Relaxed surfaces of SiGe (P63mc)

Miller indices refer to the conventional cell with roughly a = 3.9 Å, c = 6.4 Å. A slab's termination, or an adsorbate's site, needn't be the most stable one. Unless it was free, the lattice is the bulk crystal's, which may come from another functional.

A (10-10) slab (10 Ge and 10 Si atoms), relaxed in r2SCAN+rVV10:
20
Lattice="3.8942 0 0 0 6.44 0 0 0 28.5141" pbc="T T F"
Ge 1.947 2.475 6.772
Si 1.947 0.282 7.454
Si 0 3.119 8.021
Ge 0 5.527 8.041
Ge 0 2.389 10.308
Si 0 6.423 10.328
Si 1.947 3.185 11.442
Ge 1.947 5.593 11.448
Ge 1.947 2.383 13.697
Si 1.947 6.419 13.696
Si 0 3.199 14.818
Ge 0 5.603 14.817
Ge 0 2.373 17.066
Si 0 6.405 17.072
Si 1.947 3.203 18.186
Ge 1.947 5.609 18.207
Ge 1.947 2.307 20.474
Si 1.947 6.339 20.493
Si 0 3.502 21.061
Ge 0 5.695 21.742

A (21-30) slab (16 Ge and 16 Si atoms), relaxed in r2SCAN+rVV10:
32
Lattice="6.44 0 0 0 10.3031 0 0 0 23.6725" pbc="T T F"
Ge 5.69 0.271 7.172
Ge 2.421 4.951 7.473
Si 3.416 0.391 7.793
Si 0.209 4.775 8.114
Ge 5.57 2.634 8.289
Si 3.166 2.758 8.319
Ge 2.338 8.837 8.938
Si 6.381 8.962 8.96
Si 3.156 6.508 9.248
Ge 5.575 6.614 9.28
Ge 2.372 2.188 10.491
Si 6.405 2.187 10.499
Si 3.209 10.259 10.73
Ge 5.609 10.266 10.82
Ge 2.385 5.879 11.488
Si 6.407 5.886 11.498
Si 3.187 3.682 12.174
Ge 5.605 3.688 12.185
Ge 2.389 9.605 12.852
Si 6.429 9.611 12.943
Si 3.185 7.38 13.174
Ge 5.592 7.379 13.181
Ge 2.355 2.953 14.393
Si 6.376 3.059 14.424
Si 3.161 0.605 14.712
Ge 5.558 0.731 14.735
Si 6.386 6.809 15.353
Ge 2.35 6.933 15.384
Si 3.429 4.792 15.558
Si 0.196 9.176 15.879
Ge 5.641 4.616 16.199
Ge 2.47 9.296 16.5

A (11-20) slab (14 Ge and 14 Si atoms), relaxed in r2SCAN+rVV10:
28
Lattice="6.44 0 0 0 6.745 0 0 0 25.5826" pbc="T T F"
Ge 5.597 2.135 6.744
Ge 2.377 4.61 6.744
Si 3.405 2.603 7.417
Si 0.185 4.142 7.417
Si 6.402 1.178 8.835
Si 3.182 5.567 8.835
Ge 2.355 1.079 8.885
Ge 5.575 5.666 8.885
Si 3.196 2.242 10.842
Ge 5.603 2.246 10.829
Ge 2.383 4.499 10.829
Si 6.416 4.503 10.842
Ge 2.378 1.11 12.791
Si 6.412 1.139 12.791
Si 3.192 5.606 12.791
Ge 5.598 5.635 12.791
Si 3.196 2.242 14.74
Si 6.416 4.503 14.74
Ge 5.603 2.246 14.753
Ge 2.383 4.499 14.753
Ge 2.355 1.079 16.698
Si 6.402 1.178 16.747
Si 3.182 5.567 16.747
Ge 5.575 5.666 16.698
Si 3.405 2.603 18.166
Si 0.185 4.142 18.166
Ge 5.597 2.135 18.839
Ge 2.377 4.61 18.839

A (0001) slab (4 Ge and 4 Si atoms), relaxed in r2SCAN+rVV10 with the first 4 atoms held:
8
Lattice="3.8942 0 0 -1.9471 3.3725 0 0 0 24.3725" pbc="T T F"
Ge 1.947 1.124 10.17
Si 0 2.248 10.982
Ge 0 2.248 13.39
Si 1.947 1.124 14.202
Ge 0 2.248 6.998
Si 1.947 1.124 7.71
Ge 1.947 1.124 16.661
Si 0 2.248 17.38
